Relaxed point defects in K2CaCu2Ge2Se6 (C2)

Each is one defect in a periodic cell, named by the atoms that it adds and removes. Nearby atoms may have rearranged, and its site needn't be the most stable one. Unless it was free, the lattice is the bulk crystal's, which may come from another functional.

Ca in place of one Cu atom (Ca5Cu7Ge8K8Se24, charge -2, atomic moments summing to 0.7 μB), loosely relaxed in r2SCAN:
52
Lattice="0 11.9283 0 -5.7449 5.9642 8.6772 8.0209 5.9642 8.6503" pbc="T T T"
Ca -0.036 7.95 0.535
Ge -0.036 11.886 1.271
Se 1.035 1.964 1.855
Se 0.99 5.769 1.955
Se 1.235 10.049 2.042
K 2.352 3.803 4.259
K 2.316 7.856 4.282
K -1.159 9.831 4.417
K -1.211 13.873 4.383
Se 3.405 5.843 6.707
Se 3.435 9.906 6.676
Se 3.466 13.787 6.714
Se -0.023 15.942 6.687
Se -3.47 5.988 6.757
Se 0.044 7.923 6.801
Se -0.035 11.913 6.844
Se -3.411 9.975 6.865
Se -3.344 13.915 7.057
Cu 4.478 7.889 7.269
Cu 1.155 13.938 7.262
Ge 1.142 5.936 7.447
Cu -2.26 7.989 7.433
Ge 4.86 11.815 7.429
Ge -2.241 11.851 7.794
Ca 7.871 9.933 8.537
Ca 4.455 15.742 8.636
Ca 1.317 10.044 8.743
Ca -2.214 16.052 8.695
Ge 4.197 11.827 9.91
Ge 1.151 17.867 9.887
Cu -2.422 7.669 10.074
Cu 4.655 7.883 10.115
Cu 1.156 13.911 10.218
Se -1.106 9.558 10.314
Ge -2.248 11.791 10.276
Se -1.177 14.068 10.43
Se 2.34 7.883 10.538
Se 5.697 9.918 10.609
Se 5.521 13.816 10.623
Se 2.327 15.934 10.582
Se 5.719 17.743 10.601
Se -1.075 17.781 10.732
Se 1.938 11.887 11.148
K -0.038 19.966 12.944
K 3.55 9.904 13.025
K -0.07 15.59 12.967
K 3.38 14.118 13.097
Se 1.474 17.648 14.672
Cu 2.443 19.627 15.104
Se 1.06 13.72 15.484
Se 1.212 21.678 15.56
Ge 2.303 11.832 16.176

Ca in place of one Ge atom (Ca5Cu8Ge7K8Se24, charge +2), relaxed in r2SCAN:
52
Lattice="0 11.9283 0 -5.7449 5.9642 8.6772 8.0209 5.9642 8.6503" pbc="T T T"
Ca 0.283 11.887 0.719
Cu 0.087 7.819 1.357
Se 1.248 2.383 1.867
Se 1.388 9.605 1.921
Se 1.145 5.771 1.963
K -0.963 9.874 4.273
K -1.007 13.905 4.251
K 2.256 7.855 4.425
K 2.406 3.914 4.467
Se -3.457 9.995 6.595
Se 3.365 10.017 6.666
Se -0.088 15.914 6.711
Se 0.019 11.888 6.756
Se -3.348 13.823 6.783
Se -3.599 5.913 6.863
Se 3.3 5.946 6.854
Se -0.143 7.896 6.867
Se 3.414 13.947 6.918
Cu -2.484 7.941 7.259
Cu 1.084 13.931 7.31
Cu 4.313 7.992 7.437
Ge -2.24 11.845 7.443
Ge 4.531 11.94 7.447
Ge 1.01 5.923 7.498
Ca 1.174 9.92 8.656
Ca -2.154 15.654 8.778
Ca 4.504 15.979 8.849
Ge -2.312 11.762 9.875
Ge 4.574 11.785 9.853
Ge 1.026 17.829 9.91
Cu 4.468 7.669 10.098
Cu 1.146 13.781 10.101
Cu -2.306 7.922 10.167
Se 5.684 9.753 10.354
Se 5.824 13.704 10.499
Se 2.158 7.879 10.554
Se -1.044 9.905 10.621
Se 2.161 15.859 10.616
Se 2.356 11.827 10.724
Se -1.124 13.651 10.69
Se -1.216 17.816 10.691
Se 5.803 17.811 10.674
K 3.637 14.059 12.84
K 3.615 9.619 12.915
K -0.032 15.721 13.084
K -0.063 19.898 13.057
Ge 2.085 11.882 15.007
Se 1.057 17.907 15.352
Se 1.12 21.767 15.555
Se 0.937 13.739 15.802
Cu 2.389 19.797 15.933
Ca 2.317 15.986 17.174

Ca in place of one Ge atom (Ca5Cu8Ge7K8Se24, charge -2), loosely relaxed in r2SCAN:
52
Lattice="0 11.9283 0 -5.7449 5.9642 8.6772 8.0209 5.9642 8.6503" pbc="T T T"
Cu 0.087 7.898 1.454
Ca -0.074 11.901 1.606
Se 1.189 5.849 1.894
Se 1.251 2.284 2.054
Se 1.405 9.697 2.133
K 2.419 7.777 4.343
K 2.39 3.962 4.413
K -1.124 9.672 4.355
K -1.213 14.048 4.367
Se -3.429 5.841 6.452
Se -0.056 11.858 6.635
Se -3.437 9.855 6.738
Se 3.401 9.938 6.683
Se 3.459 5.912 6.817
Se 0.047 7.852 6.773
Se -3.48 13.803 6.782
Se -0.015 15.875 6.766
Se 3.461 13.878 6.861
Cu -2.298 7.808 7.17
Cu 4.642 7.955 7.196
Cu 1.13 13.841 7.228
Ge -2.309 11.833 7.429
Ge 4.595 11.864 7.415
Ge 1.164 5.886 7.476
Ca -5.712 9.797 8.645
Ca 1.136 9.92 8.605
Ca -2.45 15.889 8.642
Ca 4.684 15.947 8.776
Ge 4.606 11.82 9.83
Ge -2.299 11.861 9.854
Ge 1.066 17.811 9.881
Cu 1.159 13.785 9.993
Cu 4.483 7.798 10.22
Cu -2.228 8.018 10.166
Se -1.136 13.844 10.425
Se 2.121 7.897 10.531
Se 5.704 9.814 10.47
Se 5.785 13.773 10.493
Se 2.225 15.828 10.516
Se -1.009 10.02 10.612
Se 2.344 11.823 10.576
Se -1.211 17.844 10.563
Se 5.316 17.701 11.052
K 3.359 9.754 12.945
K 3.449 13.96 12.904
K -0.078 15.783 12.918
K -0.115 19.837 13.005
Se 1.177 13.861 15.248
Se 1.102 17.799 15.337
Se 1.057 21.85 15.264
Cu 2.203 19.859 15.831
Ge 2.339 11.859 16.09

Ca in place of one Ge atom (Ca5Cu8Ge7K8Se24, charge -4), loosely relaxed in r2SCAN:
52
Lattice="0 11.9283 0 -5.7449 5.9642 8.6772 8.0209 5.9642 8.6503" pbc="T T T"
Cu 0.175 8.043 1.428
Ca -0.545 12.212 1.441
Se 1.105 5.913 1.861
Se 1.214 10.054 1.995
Se 1.257 2.228 2.151
K 2.377 8.026 4.296
K -1.263 14.102 4.301
K -0.959 9.677 4.353
K 2.42 4 4.454
Se -3.393 5.885 6.318
Se -3.369 9.891 6.685
Se 3.479 9.998 6.741
Se -0.038 11.948 6.665
Se -3.485 13.833 6.737
Se -0.021 15.946 6.73
Se 3.493 6.06 6.835
Se 0.11 7.946 6.79
Cu -2.234 7.836 6.986
Se 3.507 13.851 6.95
Cu 1.169 13.942 7.293
Ge -2.292 11.884 7.433
Ge 1.189 5.943 7.458
Cu 4.839 8.042 7.653
Ge 4.647 11.841 7.789
Ca -5.632 9.682 8.512
Ca -2.602 15.986 8.581
Ca 1.243 10.056 8.651
Ca 4.581 15.953 8.77
Se 5.826 8.793 9.74
Ge -2.371 11.884 9.867
Ge 0.949 17.821 9.851
Cu 0.943 13.784 9.993
Cu 4.213 7.217 10.172
Cu -2.234 8.081 10.311
Ge 4.833 11.7 10.299
Se -1.338 13.942 10.41
Se 5.846 13.951 10.377
Se 2.066 15.816 10.413
Se -1.319 17.867 10.52
Se 1.989 7.873 10.586
Se -1.002 10.077 10.618
Se 2.323 11.973 10.553
Se 5.138 17.367 11.371
K 3.601 14.195 12.717
K 3.348 9.811 12.786
K -0.109 15.916 12.939
K -0.153 19.812 13.108
Se 1.19 13.821 14.858
Se 1.102 21.93 15.285
Se 1.106 17.834 15.442
Cu 2.2 19.916 15.849
Ge 2.368 12.035 15.975

Ca in place of one Ge atom (Ca5Cu8Ge7K8Se24, charge +1, atomic moments summing to 0.7 μB), loosely relaxed in r2SCAN:
52
Lattice="0 11.9283 0 -5.7449 5.9642 8.6772 8.0209 5.9642 8.6503" pbc="T T T"
Ca 0.122 11.82 0.544
Cu 0.134 7.876 1.389
Se 1.24 2.202 1.881
Se 1.167 5.802 1.965
Se 1.375 9.715 1.969
K -0.964 9.876 4.282
K -1.014 13.882 4.263
K 2.363 3.865 4.421
K 2.259 7.864 4.401
Se -3.46 9.978 6.626
Se 3.347 10.007 6.667
Se -0.004 11.875 6.748
Se -0.084 15.897 6.742
Se 3.308 5.915 6.808
Se -3.361 13.828 6.792
Se -3.653 5.908 6.886
Se -0.13 7.879 6.868
Se 3.415 13.909 6.891
Se 6.692 7.775 7.218
Cu -2.477 7.912 7.254
Cu 1.09 13.906 7.298
Cu 4.326 7.97 7.358
Ge 4.553 11.909 7.434
Ge 1.034 5.911 7.499
Ge -2.261 11.847 7.456
Ca 1.156 9.926 8.649
Ca -5.678 9.96 8.591
Ca -2.239 15.761 8.751
Ca 4.504 15.951 8.81
Ge 4.589 11.802 9.842
Ge -2.3 11.795 9.888
Ge 1.06 17.835 9.921
Cu 4.483 7.706 10.093
Cu 1.152 13.804 10.099
Cu -2.281 7.922 10.185
Se 5.693 9.783 10.428
Se 5.847 13.729 10.475
Se 2.171 7.912 10.551
Se -1.043 9.923 10.633
Se -1.135 13.722 10.639
Se 2.194 15.868 10.635
Se 2.364 11.839 10.681
Se -1.162 17.833 10.735
Se 5.721 17.8 10.716
K 3.69 14.035 12.844
K 3.618 9.674 12.954
K 0.018 15.66 13.132
K -0.005 19.955 13.118
Ge 2.007 11.915 14.751
Se 1.086 17.853 15.365
Se 1.133 21.799 15.685
Cu 2.369 19.787 15.919

Ca in place of one Ge atom (Ca5Cu8Ge7K8Se24, charge -1, atomic moments summing to 0.8 μB), loosely relaxed in r2SCAN:
52
Lattice="0 11.9283 0 -5.7449 5.9642 8.6772 8.0209 5.9642 8.6503" pbc="T T T"
Cu 0.041 7.8 1.358
Ca 0.177 11.953 1.714
Se 1.168 5.788 1.895
Se 1.289 2.493 2.015
Se 1.395 9.535 2.015
K -1.145 9.632 4.337
K 2.42 7.768 4.374
K -1.257 14.101 4.385
K 2.463 3.979 4.507
Se -3.46 5.835 6.518
Se 3.373 9.969 6.641
Se -0.069 11.847 6.612
Se -3.46 9.845 6.72
Se 0.042 7.847 6.778
Se -3.5 13.782 6.785
Se 0.012 15.876 6.761
Se 3.465 5.932 6.867
Se 3.448 13.895 6.888
Cu -2.302 7.808 7.129
Cu 4.605 8 7.181
Cu 1.114 13.819 7.23
Ge -2.321 11.812 7.403
Ge 4.569 11.876 7.4
Ge 1.167 5.892 7.498
Ca 1.144 9.915 8.591
Ca -2.376 15.86 8.585
Ca 4.72 15.955 8.807
Ge 4.564 11.784 9.808
Ge -2.291 11.852 9.828
Ge 1.067 17.829 9.9
Cu 1.165 13.82 9.988
Cu 4.481 7.759 10.223
Cu -2.239 8.045 10.194
Se 5.674 9.799 10.449
Se -1.131 13.826 10.445
Se 2.137 7.902 10.549
Se 5.759 13.705 10.516
Se 2.232 15.857 10.549
Se -0.991 10.033 10.621
Se 2.316 11.826 10.563
Se -1.235 17.864 10.569
Se 5.51 17.732 10.984
K 3.429 13.919 12.92
K -0.074 15.79 12.923
K 3.331 9.796 12.965
K -0.092 19.861 13.027
Se 1.134 13.818 15.22
Se 1.077 17.821 15.316
Se 1.066 21.859 15.329
Cu 2.194 19.855 15.856
Ge 2.305 11.876 16.182
Ca 2.193 15.768 17.163

Ca in place of one Se atom (Ca5Cu8Ge8K8Se23, charge +2), loosely relaxed in r2SCAN:
52
Lattice="0 11.9283 0 -5.7449 5.9642 8.6772 8.0209 5.9642 8.6503" pbc="T T T"
Ca 0.119 3.706 0.17
Ge 0.172 11.465 1.612
Se 1.179 5.923 1.834
Se 1.149 1.785 2.271
K 2.204 7.841 4.24
K 2.37 4.161 4.274
K -1.398 9.659 4.252
K -1.378 14.058 4.25
Ca 2.29 12.049 4.458
Se 3.44 9.996 6.422
Se -0.026 11.826 6.507
Se 3.506 13.856 6.49
Se -0.03 7.852 6.72
Se -3.545 9.944 6.697
Se 0.023 15.865 6.666
Se 3.374 5.968 6.788
Se -3.389 13.934 6.763
Se -3.463 5.952 6.887
Cu 1.168 13.825 7.013
Cu 4.582 7.952 7.225
Cu -2.333 7.991 7.266
Ge -2.345 11.885 7.321
Ge 4.607 11.887 7.346
Ge 1.096 5.908 7.473
Ca 1.146 9.832 8.525
Ca -2.155 15.898 8.603
Ca 4.635 15.95 8.666
Cu 7.411 12.744 9.168
Ge -2.299 11.843 9.75
Ge 4.404 11.847 9.769
Cu 4.606 7.779 9.948
Ge 1.132 17.8 9.922
Cu 1.062 13.888 10.047
Cu -2.321 7.856 10.318
Se -1.132 9.89 10.441
Se 5.599 9.887 10.393
Se 5.661 13.733 10.423
Se 2.298 7.86 10.461
Se 2.156 11.829 10.484
Se -1.249 13.838 10.517
Se 2.316 15.827 10.512
Se 5.8 17.772 10.664
Se -1.154 17.773 10.827
K 0.239 20.075 12.947
K 3.451 9.973 12.994
K 3.373 13.757 13.016
K 0.265 15.654 13.06
Se 1.147 21.954 15.465
Se 1.184 13.791 15.629
Se 1.222 17.852 15.588
Cu 2.328 19.972 15.752
Ge 2.349 11.85 16.466

Ca in place of one Se atom (Ca5Cu8Ge8K8Se23, charge +4), relaxed in r2SCAN:
52
Lattice="0 11.9283 0 -5.7449 5.9642 8.6772 8.0209 5.9642 8.6503" pbc="T T T"
Ge 0.034 11.904 1.339
Cu 0.046 7.962 1.471
Se 1.266 5.986 1.793
Se 1.37 1.781 2.185
Se 1.199 9.975 2.189
K 2.236 4.095 4.291
K 2.392 7.719 4.302
K -1.43 9.663 4.33
K -1.269 14.073 4.272
Ca 2.054 11.825 4.544
Se 3.439 13.752 6.431
Se 3.444 9.917 6.504
Se -0.032 11.769 6.56
Se -3.512 13.609 6.57
Se 0.081 7.797 6.739
Se -3.447 5.774 6.776
Se 3.42 5.831 6.854
Se -0.075 15.751 6.866
Se -3.42 9.701 7.087
Cu 1.166 13.768 7.126
Cu -2.186 7.679 7.163
Cu 4.583 7.869 7.184
Ge 4.653 11.849 7.291
Ge 1.077 5.792 7.389
Ge -2.289 11.804 7.427
Ca -2.606 15.541 8.534
Ca 1.148 9.869 8.585
Ca 4.683 15.78 8.633
Ca 7.913 9.987 8.677
Cu -2.889 8.894 9.33
Ge 4.548 11.869 9.725
Ge 1.637 17.798 9.742
Ge -2.171 11.98 9.845
Cu 4.698 7.851 9.98
Cu 1.237 13.924 9.964
Se 2.298 11.881 10.447
Se 2.37 7.9 10.501
Se 5.67 9.926 10.486
Se -1.146 9.968 10.545
Se 5.73 13.772 10.474
Se -1.072 13.981 10.496
Se 2.468 15.851 10.638
Se 5.787 17.801 10.651
K 3.438 9.883 12.968
K 3.456 13.732 13.033
K 0.253 15.597 13.036
K 0.197 20.154 12.99
Se 1.145 17.823 15.241
Se 1.176 13.804 15.557
Se 1.243 21.81 15.571
Cu 2.297 19.756 16.037
Ge 2.347 11.863 16.24

Ca in place of one Se atom (Ca5Cu8Ge8K8Se23, charge +3, atomic moments summing to 0.6 μB), relaxed in r2SCAN:
52
Lattice="0 11.9283 0 -5.7449 5.9642 8.6772 8.0209 5.9642 8.6503" pbc="T T T"
Ge 0.057 11.888 1.324
Cu 0.054 7.96 1.452
Se 1.266 5.974 1.788
Se 1.382 1.775 2.179
Se 1.242 9.96 2.152
K 2.229 4.11 4.311
K 2.377 7.703 4.313
K -1.384 9.617 4.34
K -1.256 14.109 4.301
Ca 2.072 11.823 4.541
Se 3.456 13.748 6.405
Se 3.459 9.919 6.49
Se -0.015 11.759 6.564
Se -3.498 13.638 6.612
Se -3.464 5.765 6.721
Se 0.108 7.759 6.747
Se 3.415 5.847 6.809
Se -0.008 15.785 6.841
Se -3.4 9.685 7.084
Cu 1.176 13.774 7.111
Cu -2.164 7.644 7.154
Cu 4.576 7.86 7.217
Ge 4.663 11.854 7.272
Ge -2.276 11.798 7.426
Ge 1.147 5.805 7.596
Ca -2.461 15.606 8.509
Ca 1.166 9.799 8.588
Ca 7.929 9.983 8.667
Ca 4.613 15.877 8.653
Cu -2.869 8.873 9.327
Ge 4.557 11.884 9.705
Ge -2.167 11.971 9.846
Cu 4.695 7.847 9.973
Cu 1.257 13.951 9.993
Ge 1.137 17.79 10.062
Se 2.302 11.882 10.401
Se 5.734 13.802 10.426
Se 2.381 7.859 10.455
Se 5.674 9.937 10.477
Se -1.139 9.963 10.548
Se -1.063 13.963 10.503
Se 2.454 15.872 10.631
Se 5.822 17.819 10.684
K 3.375 9.846 12.913
K 0.206 20.076 12.928
K 3.431 13.762 12.981
K 0.253 15.624 13.005
Se 1.164 17.82 15.241
Se 1.177 13.813 15.559
Se 1.192 21.821 15.553
Cu 2.282 19.787 16.011
Ge 2.34 11.853 16.215

Cu in place of one K atom (Ca4Cu9Ge8K7Se24, charge -2), loosely relaxed in r2SCAN:
52
Lattice="0 11.9283 0 -5.7449 5.9642 8.6772 8.0209 5.9642 8.6503" pbc="T T T"
Ge -0.036 11.822 1.243
Cu 0.082 7.905 1.452
Se 1.065 1.925 1.893
Se 1.268 9.928 1.879
Se 1.164 5.838 2.03
Cu -0.516 3.218 3.26
K 2.491 3.949 4.39
K 2.209 7.902 4.411
K -1.061 9.991 4.402
Se -0.461 15.526 5.54
Cu 0.879 13.839 6.48
Se -3.495 9.952 6.711
Se 3.273 13.822 6.741
Se -3.492 5.908 6.753
Se 3.351 9.891 6.781
Se 3.246 5.894 6.86
Se -0.023 7.878 6.873
Se -0.025 11.73 6.933
Se -3.534 13.803 7.131
Cu -2.338 7.934 7.241
Cu 4.516 7.866 7.304
Ge 4.472 11.88 7.448
Ge 0.825 5.629 7.456
Ge -2.298 11.835 7.541
Ca -1.98 15.911 8.508
Ca 4.454 15.847 8.673
Ca 1.185 9.736 8.813
Ge -2.31 11.816 9.95
Ge 4.572 11.87 9.883
Ge 1.147 17.936 9.907
Cu 4.547 7.783 10.067
Cu -2.309 7.891 10.205
Se 5.781 9.817 10.333
Cu 1.183 13.804 10.345
Se 5.762 13.82 10.54
Se -1.174 13.821 10.581
Se 5.732 17.748 10.624
Se -1.11 9.889 10.663
Se 2.272 15.879 10.698
Se -1.165 17.812 10.744
Se 2.36 11.775 10.765
Se 2.339 7.912 10.864
K 3.466 13.894 13.021
K -0.074 15.771 13.026
K 4.182 9.517 13.127
K 0.022 19.907 13.067
Se 1.1 13.797 15.45
Se 1.004 17.805 15.385
Se 1.091 21.815 15.459
Ge 2.261 11.835 16.147
Cu 2.155 19.776 16.056
Ca 2.323 15.865 17.247

Cu in place of one K atom (Ca4Cu9Ge8K7Se24, charge -4), relaxed in r2SCAN:
52
Lattice="0 11.9283 0 -5.7449 5.9642 8.6772 8.0209 5.9642 8.6503" pbc="T T T"
Ge 0.053 11.854 1.153
Cu 0.058 7.988 1.379
Se 1.277 1.891 1.646
Se 1.307 9.966 1.875
Se 1.127 5.938 1.992
K 2.039 3.787 4.216
K -1.145 9.988 4.337
Cu -1.145 14.699 4.312
K 2.194 7.988 4.381
Se -0.382 15.366 6.296
Se 3.343 13.893 6.471
Se 3.329 5.914 6.597
Se -3.426 5.946 6.676
Se 3.379 9.909 6.742
Se -3.611 9.98 6.767
Se -0.039 8.081 6.89
Se -0.088 11.639 6.884
Cu 1.072 13.651 6.919
Se -3.57 13.834 7.027
Cu 4.566 7.88 7.098
Ge 0.906 5.812 7.336
Cu -2.363 8.007 7.276
Ge -2.358 11.859 7.514
Ge 4.46 11.974 7.508
Ca 4.459 15.827 8.457
Ca -2.118 15.901 8.586
Ca 7.853 9.937 8.72
Ca 1.258 9.854 8.856
Ge 1.265 17.938 9.81
Ge -2.341 11.84 9.932
Cu -2.142 7.836 10.005
Ge 4.816 11.772 9.981
Cu 1.138 13.829 10.199
Cu 4.639 7.656 10.397
Se 5.756 14.043 10.414
Se 5.807 17.583 10.444
Se -1.203 13.836 10.585
Se 2.325 15.858 10.558
Se -1.152 9.912 10.677
Se 2.39 11.875 10.711
Se -1.025 17.782 10.655
Se 2.373 7.92 10.857
Se 6.093 9.384 10.98
K 3.532 13.949 12.922
K -0.01 15.773 12.995
K -0.015 19.871 12.997
K 3.699 9.752 13.096
Se 1.005 17.791 15.333
Se 1.133 21.848 15.309
Se 1.167 13.842 15.411
Cu 2.126 19.775 15.985
Ge 2.316 11.849 16.061

Cu in place of one K atom (Ca4Cu9Ge8K7Se24, charge -1, atomic moments summing to 0.7 μB), relaxed in r2SCAN:
52
Lattice="0 11.9283 0 -5.7449 5.9642 8.6772 8.0209 5.9642 8.6503" pbc="T T T"
Ge -0.06 11.854 1.285
Cu 0.049 7.868 1.479
Se 1.204 9.916 1.896
Se 1.033 1.935 2.042
Se 1.152 5.813 2.082
Cu -0.443 3.446 3.449
K 2.61 3.897 4.398
K 2.254 7.959 4.368
K -1.119 9.983 4.38
Se -0.307 15.669 5.809
Cu 0.958 13.855 6.628
Se -3.485 5.895 6.772
Se 3.346 5.916 6.765
Se -0.014 7.89 6.78
Se -3.502 9.914 6.763
Se 3.374 9.91 6.772
Se 3.344 13.809 6.775
Se -0.062 11.764 6.871
Se -3.53 13.786 7.022
Cu -2.319 7.909 7.238
Ge 0.948 5.712 7.26
Cu 4.538 7.905 7.294
Ge -2.324 11.83 7.532
Ge 4.51 11.859 7.495
Ca -2.184 15.846 8.595
Ca 4.511 15.851 8.643
Ca 1.157 9.799 8.732
Ca -5.71 9.884 8.675
Ge 1.086 17.799 9.772
Ge -2.329 11.796 9.947
Ge 4.574 11.852 9.933
Cu 4.579 7.815 10.088
Cu -2.359 7.874 10.212
Cu 1.175 13.723 10.262
Se 5.792 9.831 10.513
Se 2.285 7.82 10.605
Se -1.114 9.857 10.604
Se -1.171 13.787 10.571
Se 5.733 13.826 10.555
Se 2.239 15.816 10.568
Se 5.705 17.747 10.621
Se -1.177 17.782 10.655
Se 2.348 11.726 10.776
K 3.447 13.901 13.019
K -0.036 15.767 13.011
K 0.077 19.854 13.023
K 3.856 9.579 13.105
Se 1.032 17.801 15.436
Se 1.123 21.84 15.444
Se 1.121 13.826 15.491
Cu 2.168 19.794 16.057
Ge 2.276 11.863 16.18

Cu in place of one Ca atom (Ca3Cu9Ge8K8Se24, charge +1, atomic moments summing to 1.6 μB), relaxed in r2SCAN:
52
Lattice="0 11.9283 0 -5.7449 5.9642 8.6772 8.0209 5.9642 8.6503" pbc="T T T"
Cu 0 3.894 0.004
Ge -0.012 11.899 1.201
Cu 0.029 7.934 1.352
Se 1.097 2.058 1.671
Se 1.052 5.819 1.76
Se 1.178 9.959 1.934
K 2.282 3.872 4.298
K 2.22 7.942 4.32
K -1.106 13.966 4.297
K -1.234 9.81 4.367
Se -3.486 5.897 6.712
Se 3.414 5.927 6.711
Se 3.416 9.951 6.705
Se -0.104 11.837 6.699
Se -0.032 7.873 6.802
Se -3.461 13.83 6.766
Se 3.494 13.829 6.753
Se 0.02 15.842 6.764
Se -3.648 9.875 6.979
Cu -2.353 7.931 7.303
Cu 4.571 7.941 7.267
Cu 1.175 13.804 7.273
Ge 4.635 11.857 7.441
Ge 1.142 5.902 7.453
Ge -2.363 11.855 7.482
Ca 1.139 9.919 8.657
Ca -2.3 15.846 8.66
Ca 4.581 15.858 8.671
Ge 4.634 11.853 9.839
Ge -2.363 11.847 9.881
Ge 1.131 17.831 9.871
Cu -2.305 7.92 10.033
Cu 4.626 7.912 10.002
Cu 1.105 13.797 10.046
Se 5.917 9.866 10.321
Se 2.307 7.872 10.518
Se 2.253 15.839 10.55
Se -1.147 9.931 10.593
Se 2.375 11.828 10.621
Se -1.212 13.811 10.578
Se 5.727 13.827 10.562
Se -1.141 17.846 10.615
Se 5.765 17.826 10.628
K 3.506 9.812 12.957
K 3.383 13.947 13.025
K 0.002 15.794 13.024
K 0.05 19.871 12.999
Se 1.089 21.905 15.38
Se 1.22 17.747 15.564
Se 1.174 13.994 15.656
Cu 2.228 19.873 15.956
Ge 2.285 11.909 16.127

Cu in place of one Ca atom (Ca3Cu9Ge8K8Se24, charge -1), relaxed in r2SCAN:
52
Lattice="0 11.9283 0 -5.7449 5.9642 8.6772 8.0209 5.9642 8.6503" pbc="T T T"
Ge 0.018 11.898 1.209
Cu 0.066 7.931 1.503
Se 1.135 1.994 1.789
Se 1.189 9.966 1.955
Se 1.18 5.938 2.084
K 2.292 3.877 4.327
K 2.322 8.006 4.347
K -1.148 13.927 4.305
K -1.244 9.785 4.379
Se -3.487 5.889 6.703
Se 3.412 5.916 6.717
Se 3.398 9.967 6.702
Se -0.155 11.821 6.725
Se -0.054 15.893 6.729
Se -0.018 7.881 6.807
Se -3.473 13.822 6.796
Se 3.362 13.849 6.801
Se -3.688 9.843 7.029
Cu 4.545 7.948 7.233
Cu -2.34 7.921 7.274
Cu 1.031 13.827 7.251
Ge 1.138 5.902 7.442
Ge 4.637 11.904 7.371
Ge -2.431 11.804 7.525
Ca 4.605 15.839 8.644
Cu 8.005 9.094 8.659
Ca 1.14 9.931 8.656
Ca -2.322 15.844 8.669
Ge 4.712 11.8 9.792
Ge -2.365 11.904 9.944
Ge 1.143 17.83 9.867
Cu 4.63 7.887 10.033
Cu -2.26 7.968 10.07
Cu 1.242 13.808 10.085
Se 5.957 9.827 10.288
Se 2.306 7.874 10.507
Se -1.09 13.847 10.521
Se 5.751 13.818 10.523
Se -1.111 9.978 10.613
Se 2.437 11.808 10.594
Se 2.327 15.884 10.574
Se 5.772 17.792 10.616
Se -1.133 17.859 10.59
K 3.524 9.784 12.941
K 3.421 13.936 13.009
K -0.018 15.81 12.986
K -0.044 19.934 12.969
Se 1.094 17.872 15.237
Se 1.087 21.901 15.347
Se 1.148 13.926 15.532
Cu 2.211 19.867 15.809
Ge 2.264 11.9 16.104

Cu in place of one Ca atom (Ca3Cu9Ge8K8Se24, charge -3), relaxed in r2SCAN:
52
Lattice="0 11.9283 0 -5.7449 5.9642 8.6772 8.0209 5.9642 8.6503" pbc="T T T"
Ge -0.03 11.902 1.199
Cu 0.002 7.905 1.451
Se 1.003 2.037 1.791
Se 1.133 9.937 1.871
Se 1.177 5.947 2.036
K 2.247 3.834 4.289
K 2.334 8.074 4.278
K -1.205 9.766 4.37
K -1.189 13.93 4.355
Se 3.774 5.891 6.162
Se -3.441 5.89 6.722
Se 0.045 7.838 6.747
Se 3.428 9.917 6.739
Se -0.119 11.796 6.729
Se -0.023 15.903 6.675
Se 3.35 13.832 6.815
Se -3.416 13.893 6.874
Cu 4.63 7.896 7.03
Se -3.655 9.883 6.958
Cu -2.286 7.951 7.218
Cu 1.005 13.843 7.213
Ge 1.469 5.864 7.422
Ge 4.623 11.888 7.395
Ge -2.396 11.834 7.515
Cu -5.675 9.138 8.594
Ca 4.419 15.999 8.553
Ca 1.14 9.8 8.657
Ca -2.128 16.029 8.783
Ge 4.674 11.814 9.813
Ge -2.348 11.896 9.934
Ge 0.808 17.779 9.896
Cu 4.567 7.934 10.111
Cu 1.274 13.827 10.123
Cu -2.366 7.901 10.289
Se 5.931 9.865 10.344
Se -1.07 13.838 10.51
Se 5.693 13.875 10.463
Se 2.233 7.826 10.568
Se -1.153 9.919 10.568
Se 2.394 11.78 10.592
Se 2.313 15.886 10.634
Se 5.72 17.804 10.597
Se -1.546 17.832 11.184
K 3.486 9.759 12.943
K 3.474 13.916 12.956
K 0.038 15.786 13.024
K -0.051 19.987 13.032
Se 1.105 17.865 15.305
Se 1.137 21.859 15.427
Se 1.253 13.941 15.478
Cu 2.27 19.832 15.88
Ge 2.299 11.896 16.099

Cu in place of one Ge atom (Ca4Cu9Ge7K8Se24, charge +1), relaxed in r2SCAN:
52
Lattice="0 11.9283 0 -5.7449 5.9642 8.6772 8.0209 5.9642 8.6503" pbc="T T T"
Cu 0.031 7.949 1.419
Cu -0.097 11.745 1.425
Se 1.165 1.8 1.735
Se 1.246 9.909 1.845
Se 1.155 5.911 1.929
K 2.252 3.809 4.294
K 2.28 7.994 4.316
K -1.164 9.88 4.265
K -1.124 13.865 4.259
Se 3.382 5.886 6.659
Se -3.458 9.918 6.718
Se -0.016 11.856 6.697
Se -0.037 15.886 6.711
Se -0.008 7.882 6.764
Se 3.438 9.892 6.757
Se -3.411 13.822 6.782
Se 3.437 13.805 6.765
Se -3.516 5.893 6.91
Cu -2.318 7.898 7.24
Cu 4.565 7.867 7.242
Cu 1.118 13.883 7.236
Ge 1.13 5.904 7.418
Ge -2.276 11.85 7.429
Ge 4.602 11.853 7.435
Ca 1.14 9.898 8.644
Ca 4.512 15.847 8.627
Ca -2.247 15.813 8.691
Ge -2.309 11.849 9.855
Ge 4.581 11.866 9.856
Ge 1.138 17.826 9.851
Cu 4.496 8.018 10.013
Cu 1.188 13.84 10.048
Cu -2.323 7.871 10.11
Se 5.681 17.944 10.324
Se 2.206 7.89 10.573
Se -1.156 9.884 10.569
Se 5.769 9.932 10.579
Se 2.335 11.841 10.625
Se -1.128 13.779 10.569
Se 5.742 13.832 10.55
Se 2.288 15.88 10.587
Se -1.105 17.825 10.636
K 3.44 13.871 13.024
K -0.001 15.753 13.013
K -0.016 19.913 13.037
K 3.448 9.836 13.05
Se 1.117 17.8 15.365
Se 1.14 13.776 15.528
Se 1.151 21.809 15.566
Cu 2.298 19.783 15.928
Ge 2.249 11.846 16.315
Ca 2.294 15.823 17.295
